Relaxed crystal structures

Sr2Pt(OH)8 (P21/c), relaxed in HSE06:
{"group": "P2_1/c", "cell": {"a": 6.003, "b": 11.058, "c": 6.01, "beta": 113.3}, "sites": [["Sr", "4e", 0.2715, 0.1272, 0.6063], ["Pt", "2a", 0, 0, 0], ["O", "4e", 0.0157, 0.1668, 0.8742], ["O", "4e", 0.1155, 0.5606, 0.2502], ["O", "4e", 0.3432, 0.0262, 0.235], ["O", "4e", 0.4461, 0.7279, 0.4656], ["H", "4e", 0.1477, 0.6918, 0.7296], ["H", "4e", 0.2384, 0.6234, 0.3334], ["H", "4e", 0.3722, 0.7402, 0.069], ["H", "4e", 0.4066, 0.0875, 0.1611]]}

SrGe4O9 (P321), relaxed in HSE06:
{"group": "P321", "cell": {"a": 11.396, "c": 4.775}, "sites": [["Sr", "3e", 0.327, 0, 0], ["Ge", "1a", 0, 0, 0], ["Ge", "2d", "1/3", "2/3", 0.1055], ["Ge", "3f", 0.8205, 0, 0.5], ["Ge", "6g", 0.1503, 0.6594, 0.5989], ["O", "3f", 0.5128, 0, 0.5], ["O", "6g", 0.0614, 0.1539, 0.2368], ["O", "6g", 0.111, 0.7856, 0.701], ["O", "6g", 0.1805, 0.5782, 0.8758], ["O", "6g", 0.251, 0.5115, 0.3269]]}

Sr3(AsO4)2 (R-3m), relaxed in HSE06:
{"group": "R-3m", "cell": {"a": 5.616, "c": 20}, "sites": [["Sr", "3a", 0, 0, 0], ["Sr", "6c", 0, 0, 0.2031], ["As", "6c", 0, 0, 0.4059], ["O", "6c", 0, 0, 0.3224], ["O", "18h", 0.1637, 0.8363, 0.5661]]}

Sr7Hf(BO3)6 (R-3), relaxed in HSE06:
{"group": "R-3", "cell": {"a": 12.594, "c": 9.459}, "sites": [["Sr", "3a", 0, 0, 0], ["Sr", "18f", 0.0428, 0.4575, 0.3223], ["Hf", "3b", 0, 0, 0.5], ["B", "18f", 0.0511, 0.1989, 0.2447], ["O", "18f", 0.0175, 0.749, 0.7887], ["O", "18f", 0.0425, 0.1549, 0.3835], ["O", "18f", 0.059, 0.8718, 0.1539]]}
